Relaxed structures from a DFT study of a Si dangling bond (backed by three Si, a centre of the Pb family) near the interface of SiO2 on Si(001)

They can include metastable forms and reference structures, such as a clean host or a free molecule. Learned potentials proposed many of the starting structures, and made any amorphous part.

A periodic cell (H5O86Si166, charge +1), relaxed in r2SCAN:
257
Lattice="12.1738 0 0 0 12.1738 0 -0.3008 0.1299 29.8115" pbc="T T T"
O 0.976 8.315 -0.003
O 5.982 6.057 0.1
Si 9.37 11.237 0.1
O 3.82 1.377 0.213
Si 2.471 8.938 0.392
Si 2.269 0.914 0.53
O 10.425 10.072 0.469
Si 4.492 5.54 0.627
Si 11.735 7.664 0.619
Si 7.124 10.555 0.619
Si 5.299 1.911 0.692
Si 11.916 3.897 0.724
Si 7.471 6.606 0.663
Si 9.567 3.27 0.884
O 9.891 0.287 1.01
Si 2.332 10.971 1.675
Si 3.528 7.329 1.819
Si 6.124 0.067 1.919
Si 1.123 2.424 1.945
Si 7.212 8.578 1.925
Si 10.915 9.419 1.914
Si 8.423 4.953 2.028
Si 12.11 5.856 1.978
Si 4.829 3.726 2.066
Si 9.67 1.38 2.21
Si 4.183 11.548 3.139
Si 5.335 7.998 3.234
Si 0.523 10.404 3.153
Si 2.926 3.129 3.31
Si 1.772 6.629 3.251
Si 9.048 9.081 3.323
Si 7.813 0.676 3.428
Si 11.589 1.772 3.443
Si 6.651 4.274 3.404
Si 10.255 5.542 3.381
Si 1.132 8.538 4.537
Si 3.555 1.207 4.559
Si 5.999 6.168 4.639
Si 4.761 9.792 4.624
Si 10.884 3.666 4.692
Si 2.37 4.905 4.719
Si 8.452 10.949 4.666
Si -0.04 12.096 4.716
Si 7.213 2.469 4.784
Si 9.659 7.331 4.754
Si 1.786 0.598 6.012
Si 5.338 1.825 6.016
Si 0.527 4.296 6.044
Si 4.207 5.518 6.034
Si 11.528 7.961 6.013
Si 2.937 9.146 5.966
Si 6.603 10.358 6.006
Si 10.271 11.547 6.042
Si 9.07 3.062 6.076
Si 7.808 6.726 6.055
Si 9.675 1.216 7.399
Si 1.147 2.442 7.366
Si 4.781 3.665 7.379
Si 8.434 4.894 7.411
Si -0.068 6.126 7.388
Si 3.573 7.345 7.374
Si 7.213 8.549 7.408
Si 10.887 9.744 7.417
Si 2.364 10.952 7.379
Si 5.993 12.183 7.376
Si 7.826 0.628 8.732
Si 11.499 1.848 8.742
Si 2.96 3.067 8.736
Si 10.276 5.515 8.746
Si 1.759 6.718 8.743
Si 4.176 11.565 8.743
Si 6.604 4.263 8.754
Si 5.394 7.93 8.763
Si 9.052 9.139 8.772
Si 0.536 10.387 8.757
Si 3.563 1.234 10.091
Si 7.236 2.449 10.11
Si 10.899 3.685 10.105
Si 2.374 4.889 10.107
Si 5.992 6.086 10.128
Si 9.645 7.295 10.137
Si 1.13 8.536 10.095
Si 4.791 9.755 10.117
Si 8.44 10.988 10.106
Si -0.072 12.217 10.118
Si 5.395 1.832 11.438
Si 2.952 9.138 11.446
Si 1.747 0.651 11.481
Si 9.064 3.094 11.462
Si 0.57 4.27 11.47
Si 4.174 5.485 11.511
Si 7.818 6.671 11.507
Si 11.486 7.927 11.462
Si 6.607 10.396 11.465
Si 10.26 11.624 11.46
Si 9.681 1.296 12.825
Si 4.811 3.627 12.835
Si -0.037 6.088 12.814
Si 7.198 8.542 12.792
Si 10.837 9.766 12.773
Si 2.335 10.955 12.779
Si 5.997 12.22 12.835
Si 1.18 2.473 12.887
Si 8.45 4.857 12.915
Si 3.538 7.33 12.858
Si 8.994 9.2 14.127
Si 0.499 10.326 14.1
Si 4.142 11.55 14.141
Si 7.83 0.747 14.165
Si 11.494 1.903 14.218
Si 10.353 5.504 14.195
Si 5.366 8.005 14.165
Si 3.06 2.986 14.265
Si 6.582 4.199 14.265
Si 1.737 6.715 14.256
Si 9.723 7.401 15.437
Si 8.369 11.068 15.443
Si -0.106 12.156 15.426
Si 6.002 6.145 15.476
Si 3.591 1.099 15.636
Si 2.484 4.84 15.595
Si 1.045 8.55 15.579
Si 4.769 9.788 15.576
Si 10.922 3.71 15.651
Si 7.155 2.389 15.758
Si 7.959 6.595 16.672
Si 10.275 11.444 16.735
Si 1.764 0.124 16.815
Si 4.203 5.814 16.844
Si 2.816 9.372 16.849
Si 6.444 10.936 16.792
Si 8.892 3.552 16.904
Si 11.24 8.464 16.905
Si 5.535 1.06 17.012
Si 0.667 4.327 16.958
O 8.287 5.064 17.14
O 10.728 9.962 17.266
O 2.313 10.844 17.334
O 0.423 5.803 17.6
H 10.029 0.158 17.902
O 7.846 7.635 17.918
O 1.251 0.791 18.206
O 1.03 3.372 18.228
O 3.038 8.475 18.226
O 6.896 10.172 18.186
O 9.236 3.102 18.439
O 11.338 7.845 18.41
Si 4.126 7.352 18.679
Si 7.036 8.689 18.829
Si 11.725 6.349 18.853
O 10.397 5.452 18.979
O 5.537 8.089 18.952
Si 1.583 2.106 19.069
Si 4.605 1.352 19.215
O 3.198 2.206 19.233
Si 9.685 4.146 19.61
O 4.318 12.023 19.797
O 3.722 6.689 20.114
O 5.622 2.14 20.198
O 0.443 6.342 20.178
O 7.835 8.811 20.218
O 8.414 4.653 20.438
O 0.8 1.978 20.477
O 10.776 3.414 20.508
H 2.127 11.009 20.582
O 6.071 5.71 20.79
Si 3.458 11.388 21.049
O 10.595 0.869 21.136
O 8.005 1.467 21.062
H 2.387 8.025 21.118
O 8.722 11.141 21.125
Si 11.542 2.191 21.205
Si 4.705 6.342 21.389
Si 6.561 2.027 21.515
Si 7.276 4.926 21.529
Si 8.123 9.7 21.545
Si 9.113 0.439 21.646
Si 0.54 6.934 21.678
O 4.202 10.088 21.661
O 1.724 8.023 21.813
O 11.313 7.637 22.048
O 6.743 3.515 22.122
O 3.353 0.347 22.2
O 5.059 7.698 22.177
O 3.996 5.233 22.317
O 6.715 9.826 22.315
O 9.192 9.027 22.528
O 5.87 1.067 22.632
O 0.768 5.657 22.642
Si 5.23 9.255 22.581
O 11.774 2.64 22.739
O 7.776 5.847 22.763
Si 4.344 1.129 23.206
O 3.905 2.678 23.158
O 9.962 4.561 23.2
Si 10.393 8.227 23.226
O 9.021 0.539 23.259
Si 3.872 4.222 23.579
Si 10.991 3.504 23.864
Si 8.953 5.645 23.86
O 9.744 7.027 24.109
Si 1.07 5.292 24.181
O 11.295 9.139 24.22
O 4.972 9.419 24.179
O 2.449 4.482 24.284
O 11.29 0.23 24.456
Si 9.84 0.927 24.59
O 4.249 0.444 24.677
O -0.102 4.319 24.748
O 5.041 4.503 24.671
O 10.086 2.515 24.761
O 1.143 6.657 25.025
O 1.696 11.99 24.953
O 4.806 7.041 25.117
O 8.379 5.101 25.259
Si 5.432 8.496 25.437
O 7.06 8.484 25.585
Si 0.219 12.151 25.598
Si 4.943 5.611 25.85
Si 11.181 9.371 25.83
Si 3.086 12.27 25.751
O 9.049 0.429 25.884
O 9.586 9.421 26.084
O -0.243 10.745 26.295
Si 1.117 7.369 26.474
O 2.259 8.515 26.496
O 0.312 1.312 26.557
O 11.862 8.127 26.634
Si 8.07 9.251 26.604
O 2.91 1.389 26.722
Si 7.743 5.059 26.735
O 6.275 5.732 26.747
O 3.31 10.999 26.721
O 3.669 5.248 26.756
O 7.448 10.734 26.814
O 4.819 8.965 26.866
O 7.454 3.535 27.174
Si 3.325 9.472 27.243
Si 8.271 12.078 27.175
Si 1.556 1.922 27.445
O 1.747 3.543 27.608
O 1.381 6.202 27.59
O 7.263 1.016 27.757
Si 2.473 5 27.802
O 8.731 5.852 27.753
O 8.171 8.451 28.006
O 9.325 11.717 28.349
Si 7.284 2.5 28.393
Si 8.742 7.135 28.775
O 3.026 9.374 28.836
O 1.274 1.205 28.876
H -0.152 4.263 29.128
O 5.895 2.603 29.238
H 6.03 10.467 29.192
O 8.562 2.779 29.34
O 3.162 5.144 29.267
O 10.271 7.405 29.312

A periodic cell (H5O86Si166, net moment 1 μB), relaxed in HSE06:
257
Lattice="12.1738 0 0 0 12.1738 0 -0.3008 0.1299 29.8115" pbc="T T T"
O 0.971 8.33 0.035
O 5.984 6.081 0.133
Si 9.372 11.262 0.134
O 3.824 1.377 0.254
Si 2.465 8.954 0.421
O 10.434 10.115 0.515
Si 2.272 0.923 0.57
Si 4.493 5.559 0.649
Si 5.302 1.916 0.723
Si 7.469 6.625 0.697
Si 11.729 7.685 0.656
Si 7.131 10.571 0.657
Si 11.913 3.912 0.769
Si 9.567 3.296 0.929
O 9.87 0.329 1.024
Si 2.331 10.982 1.705
Si 3.525 7.343 1.838
Si 10.916 9.438 1.948
Si 6.123 0.077 1.952
Si 1.123 2.435 1.975
Si 12.106 5.876 2.007
Si 7.212 8.594 1.957
Si 4.828 3.74 2.08
Si 8.42 4.977 2.064
Si 9.664 1.402 2.242
Si 0.525 10.417 3.187
Si 4.181 11.559 3.166
Si 2.928 3.145 3.33
Si 1.773 6.644 3.275
Si 5.329 8.012 3.256
Si 6.646 4.287 3.426
Si 10.255 5.561 3.409
Si 9.047 9.095 3.352
Si 7.811 0.69 3.458
Si 11.588 1.781 3.466
Si 3.551 1.222 4.574
Si 1.133 8.55 4.559
Si 4.756 9.804 4.645
Si 10.882 3.68 4.705
Si 2.37 4.92 4.735
Si 5.995 6.182 4.654
Si 8.447 10.962 4.688
Si -0.044 12.109 4.74
Si 7.207 2.485 4.804
Si 9.658 7.347 4.78
Si 1.785 0.612 6.028
Si 5.334 1.835 6.031
Si 11.529 7.974 6.033
Si 2.934 9.157 5.986
Si 6.598 10.369 6.024
Si 9.069 3.076 6.088
Si 0.525 4.307 6.055
Si 4.206 5.532 6.05
Si 7.803 6.738 6.07
Si 10.265 11.557 6.061
Si 9.672 1.232 7.404
Si 1.145 2.456 7.374
Si 4.778 3.678 7.388
Si 8.431 4.905 7.42
Si -0.07 6.136 7.398
Si 3.57 7.355 7.388
Si 7.206 8.561 7.418
Si 10.883 9.757 7.429
Si 2.36 10.968 7.388
Si 5.988 12.196 7.386
Si 7.825 0.64 8.736
Si 11.496 1.859 8.746
Si 2.958 3.079 8.743
Si 6.601 4.272 8.761
Si 10.272 5.523 8.751
Si 1.755 6.726 8.752
Si 5.39 7.939 8.773
Si 9.044 9.146 8.775
Si 0.533 10.397 8.764
Si 4.173 11.574 8.752
Si -0.075 0.056 10.118
Si 3.561 1.246 10.093
Si 7.232 2.459 10.114
Si 10.897 3.693 10.105
Si 2.373 4.899 10.112
Si 5.987 6.092 10.132
Si 9.635 7.305 10.133
Si 1.124 8.549 10.093
Si 4.785 9.767 10.118
Si 8.437 11 10.099
Si 5.391 1.845 11.444
Si 2.948 9.135 11.442
Si 1.745 0.661 11.481
Si 9.061 3.103 11.462
Si 0.566 4.276 11.468
Si 4.169 5.494 11.517
Si 7.814 6.677 11.504
Si 11.476 7.929 11.451
Si 6.611 10.401 11.456
Si 10.259 11.629 11.454
Si 9.678 1.3 12.817
Si 4.805 3.637 12.844
Si -0.04 6.103 12.797
Si 7.188 8.552 12.773
Si 10.833 9.768 12.762
Si 2.331 10.959 12.763
Si 5.996 12.224 12.825
Si 1.185 2.484 12.887
Si 8.442 4.862 12.913
Si 3.531 7.343 12.851
Si 8.987 9.201 14.105
Si 0.502 10.319 14.085
Si 4.14 11.548 14.122
Si 7.827 0.751 14.157
Si 11.494 1.902 14.205
Si 10.353 5.509 14.174
Si 1.729 6.693 14.236
Si 5.377 7.98 14.151
Si 3.05 3.007 14.279
Si 6.575 4.22 14.274
Si 9.717 7.403 15.414
Si 8.37 11.067 15.425
Si -0.101 12.15 15.407
Si 5.981 6.161 15.479
Si 4.771 9.779 15.538
Si 3.59 1.095 15.615
Si 10.921 3.712 15.627
Si 2.493 4.884 15.59
Si 1.056 8.538 15.554
Si 7.143 2.392 15.746
Si 7.945 6.596 16.638
Si 10.282 11.43 16.71
Si 1.775 0.1 16.793
Si 2.834 9.349 16.817
Si 6.438 10.927 16.758
Si 8.885 3.558 16.878
Si 0.678 4.317 16.924
Si 4.269 5.653 16.947
Si 11.249 8.453 16.868
Si 5.53 1.041 16.992
O 8.297 5.071 17.111
O 10.738 9.949 17.233
O 2.323 10.82 17.3
O 0.4 5.767 17.607
H 10.04 0.134 17.884
O 7.855 7.635 17.89
O 1.27 0.759 18.191
O 1.044 3.336 18.175
O 3.073 8.449 18.182
O 6.878 10.158 18.153
O 9.218 3.11 18.418
O 11.336 7.832 18.374
Si 4.146 7.313 18.644
Si 11.702 6.341 18.836
Si 7.034 8.68 18.797
O 5.55 8.062 18.944
Si 1.586 2.086 19.037
O 10.368 5.462 18.986
Si 4.6 1.33 19.203
O 3.196 2.185 19.23
Si 9.665 4.145 19.591
O 4.305 12.016 19.814
O 3.729 6.713 20.117
O 5.627 2.106 20.186
O 0.4 6.337 20.173
O 7.835 8.83 20.186
O 0.782 1.971 20.438
O 8.406 4.637 20.445
O 10.756 3.399 20.479
H 2.122 11 20.62
O 6.082 5.732 20.802
O 10.588 0.867 21.141
O 7.997 1.458 21.096
H 2.401 7.962 21.066
O 8.719 11.143 21.139
Si 3.455 11.391 21.072
Si 11.534 2.19 21.175
Si 4.708 6.356 21.38
Si 6.546 2.018 21.512
Si 7.269 4.918 21.53
Si 8.119 9.693 21.523
Si 9.113 0.435 21.663
Si 0.534 6.957 21.653
O 1.709 8.056 21.726
O 4.21 10.108 21.702
O 6.716 3.511 22.103
O 11.322 7.662 22.059
O 3.345 0.355 22.22
O 5.042 7.699 22.198
O 4.007 5.233 22.3
O 6.72 9.803 22.308
O 9.188 9.018 22.504
O 5.854 1.078 22.645
O 0.791 5.697 22.632
Si 5.234 9.252 22.595
O 11.774 2.651 22.705
O 7.771 5.812 22.782
Si 4.332 1.141 23.22
O 3.897 2.688 23.178
O 9.971 4.568 23.208
Si 10.382 8.233 23.222
O 9.042 0.528 23.278
Si 3.88 4.239 23.569
Si 11.008 3.509 23.843
Si 8.955 5.638 23.869
O 9.73 7.031 24.095
Si 1.083 5.316 24.163
O 11.263 9.148 24.231
O 4.997 9.417 24.195
O 2.463 4.517 24.273
O 11.305 0.241 24.484
Si 9.856 0.935 24.603
O 4.24 0.462 24.695
O 10.111 2.521 24.748
O -0.078 4.324 24.714
O 5.046 4.527 24.659
O 1.147 6.668 25.026
O 1.698 11.997 24.981
O 4.804 7.055 25.161
O 8.407 5.107 25.284
Si 5.435 8.509 25.468
O 7.058 8.504 25.633
Si 0.224 12.152 25.628
Si 11.177 9.369 25.841
Si 3.087 12.28 25.774
O 9.071 0.454 25.907
Si 4.948 5.611 25.857
O 9.59 9.413 26.122
O -0.244 10.74 26.303
Si 1.127 7.371 26.475
O 2.262 8.521 26.513
O 0.322 1.301 26.599
O 11.872 8.127 26.631
Si 8.075 9.268 26.643
O 6.285 5.727 26.741
O 3.305 11.007 26.739
O 2.913 1.393 26.75
Si 7.758 5.072 26.754
O 3.688 5.217 26.766
O 7.472 10.76 26.834
O 4.811 8.987 26.887
O 7.469 3.556 27.212
Si 8.294 12.102 27.199
Si 3.317 9.484 27.266
Si 1.564 1.922 27.481
O 1.755 3.543 27.638
O 1.401 6.199 27.578
O 7.293 1.044 27.777
Si 2.49 4.999 27.815
O 8.724 5.886 27.772
O 8.167 8.476 28.046
Si 7.296 2.52 28.429
O 9.332 11.731 28.38
Si 8.738 7.157 28.808
O 1.286 1.214 28.911
O 3.009 9.389 28.854
H -0.165 4.275 29.17
H 6.041 10.485 29.229
O 5.903 2.594 29.266
O 3.175 5.171 29.274
O 10.263 7.428 29.349
O 8.561 2.819 29.38

A periodic cell (H5O86Si166, charge -1), relaxed in HSE06:
257
Lattice="12.1738 0 0 0 12.1738 0 -0.3008 0.1299 29.8115" pbc="T T T"
O 0.967 8.335 0.035
O 5.981 6.086 0.132
Si 9.369 11.268 0.135
O 3.824 1.383 0.25
Si 2.463 8.959 0.42
O 10.434 10.123 0.518
Si 2.272 0.928 0.57
Si 4.49 5.564 0.649
Si 5.303 1.922 0.721
Si 7.467 6.629 0.699
Si 11.726 7.691 0.659
Si 7.129 10.575 0.66
Si 11.912 3.918 0.772
Si 9.565 3.303 0.932
O 9.865 0.339 1.019
Si 2.33 10.986 1.706
Si 3.522 7.348 1.838
Si 6.122 0.084 1.953
Si 1.122 2.44 1.976
Si 12.103 5.882 2.01
Si 7.21 8.599 1.96
Si 10.915 9.445 1.952
Si 4.827 3.745 2.08
Si 8.418 4.982 2.067
Si 9.662 1.408 2.243
Si 0.525 10.421 3.19
Si 4.18 11.564 3.168
Si 2.927 3.149 3.332
Si 1.771 6.65 3.278
Si 5.327 8.017 3.258
Si 6.643 4.292 3.429
Si 10.253 5.566 3.413
Si 9.046 9.1 3.355
Si 7.81 0.694 3.46
Si 11.587 1.785 3.467
Si 3.55 1.227 4.577
Si 1.132 8.554 4.564
Si 4.754 9.809 4.648
Si 10.88 3.684 4.708
Si 2.369 4.925 4.738
Si 5.993 6.186 4.658
Si 8.445 10.966 4.691
Si -0.045 12.114 4.743
Si 7.206 2.49 4.806
Si 9.656 7.352 4.785
Si 1.784 0.617 6.032
Si 5.332 1.84 6.035
Si 11.528 7.978 6.038
Si 2.934 9.162 5.991
Si 6.596 10.373 6.028
Si 9.067 3.08 6.091
Si 0.524 4.312 6.059
Si 4.204 5.536 6.055
Si 7.801 6.742 6.074
Si 10.264 11.562 6.065
Si 9.669 1.236 7.409
Si 1.144 2.462 7.379
Si 4.777 3.682 7.394
Si 8.429 4.909 7.425
Si -0.071 6.14 7.404
Si 3.568 7.359 7.393
Si 7.203 8.565 7.423
Si 10.882 9.762 7.434
Si 2.359 10.973 7.394
Si 5.985 12.2 7.391
Si 7.822 0.645 8.742
Si 11.494 1.865 8.751
Si 2.956 3.084 8.75
Si 6.6 4.277 8.767
Si 10.27 5.527 8.757
Si 1.754 6.729 8.759
Si 5.388 7.942 8.781
Si 9.041 9.15 8.779
Si 0.533 10.401 8.77
Si 4.172 11.579 8.759
Si -0.074 0.063 10.124
Si 3.562 1.252 10.101
Si 7.23 2.463 10.121
Si 10.894 3.698 10.114
Si 2.372 4.903 10.122
Si 5.982 6.095 10.143
Si 9.633 7.31 10.138
Si 1.124 8.553 10.101
Si 4.782 9.77 10.125
Si 8.433 11.003 10.104
Si 1.745 0.671 11.489
Si 5.388 1.856 11.456
Si 9.057 3.11 11.472
Si 0.563 4.28 11.476
Si 4.166 5.497 11.533
Si 7.814 6.681 11.509
Si 11.475 7.927 11.456
Si 2.95 9.132 11.453
Si 6.609 10.4 11.464
Si 10.257 11.633 11.455
Si 5.996 0.055 12.827
Si 9.675 1.3 12.822
Si -0.032 6.108 12.807
Si 7.175 8.547 12.784
Si 10.831 9.772 12.759
Si 2.332 10.964 12.764
Si 1.194 2.495 12.9
Si 4.801 3.642 12.867
Si 8.429 4.867 12.923
Si 3.529 7.346 12.87
Si 8.984 9.204 14.099
Si 0.501 10.315 14.082
Si 4.14 11.554 14.124
Si 7.822 0.761 14.164
Si 11.497 1.902 14.203
Si 10.351 5.51 14.169
Si 5.385 7.947 14.18
Si 3.038 3.045 14.313
Si 6.56 4.263 14.299
Si 1.739 6.662 14.26
Si 9.697 7.402 15.406
Si 8.361 11.067 15.424
Si -0.095 12.147 15.405
Si 1.054 8.527 15.539
Si 4.77 9.773 15.522
Si 3.588 1.105 15.614
Si 10.937 3.716 15.621
Si 5.883 6.141 15.572
Si 7.13 2.413 15.743
Si 2.599 4.932 15.667
Si 7.908 6.593 16.618
Si 10.282 11.424 16.699
Si 1.788 0.076 16.793
Si 2.843 9.318 16.804
Si 6.424 10.925 16.757
Si 8.89 3.566 16.863
Si 0.722 4.318 16.897
Si 11.244 8.446 16.852
Si 5.531 1.052 16.985
O 8.329 5.084 17.094
Si 4.419 5.283 17.178
O 10.737 9.943 17.223
O 2.331 10.793 17.298
O 0.382 5.751 17.594
H 10.043 0.127 17.875
O 7.874 7.64 17.877
O 3.094 8.383 18.129
O 6.861 10.147 18.148
O 1.279 0.736 18.191
O 1.035 3.317 18.156
O 9.213 3.112 18.408
O 11.336 7.827 18.362
Si 4.166 7.211 18.567
Si 11.695 6.332 18.819
Si 7.015 8.659 18.778
O 5.548 8.024 18.923
Si 1.581 2.077 19.022
O 10.356 5.467 18.996
Si 4.602 1.348 19.191
O 3.184 2.171 19.252
Si 9.653 4.145 19.581
O 4.33 12.027 19.812
O 3.723 6.731 20.109
O 5.623 2.119 20.19
O 0.39 6.322 20.162
O 7.816 8.825 20.176
O 0.766 1.963 20.422
O 8.398 4.629 20.448
O 10.736 3.393 20.479
H 2.142 10.999 20.602
O 6.084 5.745 20.807
H 2.429 7.893 21.013
O 10.579 0.859 21.142
O 7.993 1.464 21.103
O 8.702 11.142 21.135
Si 3.471 11.397 21.056
Si 11.525 2.185 21.16
Si 4.698 6.368 21.356
Si 6.54 2.029 21.51
Si 7.263 4.923 21.527
Si 8.114 9.684 21.506
Si 0.552 6.953 21.629
Si 9.102 0.432 21.658
O 1.745 8.032 21.678
O 4.228 10.125 21.705
O 6.711 3.518 22.113
O 11.358 7.681 22.059
O 3.342 0.358 22.212
O 5.035 7.698 22.207
O 4.008 5.239 22.291
O 6.733 9.785 22.326
O 9.204 9.016 22.476
O 5.852 1.087 22.647
O 0.795 5.697 22.622
Si 5.237 9.249 22.591
O 11.772 2.644 22.694
O 7.775 5.814 22.782
Si 4.327 1.145 23.21
O 3.888 2.692 23.18
O 9.978 4.571 23.203
Si 10.394 8.24 23.204
O 9.037 0.519 23.278
Si 3.883 4.247 23.555
Si 11.013 3.506 23.829
Si 8.964 5.644 23.859
O 9.743 7.037 24.079
Si 1.086 5.318 24.15
O 11.258 9.161 24.228
O 4.995 9.419 24.196
O 2.472 4.531 24.274
O 11.302 0.241 24.484
Si 9.853 0.937 24.595
O 4.234 0.467 24.688
O 10.113 2.522 24.738
O -0.07 4.318 24.702
O 5.048 4.53 24.652
O 1.139 6.67 25.018
O 1.692 11.998 24.98
O 4.797 7.058 25.167
O 8.423 5.118 25.282
Si 5.43 8.512 25.464
O 7.054 8.505 25.637
Si 0.22 12.154 25.628
Si 11.173 9.372 25.836
Si 3.084 12.283 25.767
O 9.073 0.461 25.907
Si 4.95 5.609 25.85
O 9.587 9.413 26.126
O -0.249 10.742 26.305
Si 1.125 7.372 26.466
O 2.259 8.524 26.507
O 0.319 1.302 26.6
O 11.871 8.129 26.626
Si 8.071 9.272 26.643
O 2.91 1.394 26.747
Si 7.764 5.078 26.747
O 6.29 5.728 26.732
O 3.301 11.011 26.735
O 3.696 5.21 26.768
O 7.471 10.766 26.831
O 4.808 8.991 26.886
O 7.477 3.562 27.208
Si 8.295 12.108 27.197
Si 3.313 9.487 27.261
Si 1.563 1.924 27.48
O 1.755 3.545 27.637
O 1.405 6.201 27.569
O 7.296 1.05 27.776
Si 2.492 5 27.811
O 8.723 5.894 27.772
O 8.162 8.483 28.049
Si 7.298 2.528 28.427
O 9.331 11.734 28.38
Si 8.734 7.163 28.81
O 3.002 9.393 28.849
O 1.286 1.217 28.911
H -0.168 4.281 29.172
H 6.041 10.49 29.229
O 5.903 2.6 29.262
O 3.171 5.177 29.273
O 10.259 7.435 29.35
O 8.561 2.827 29.38
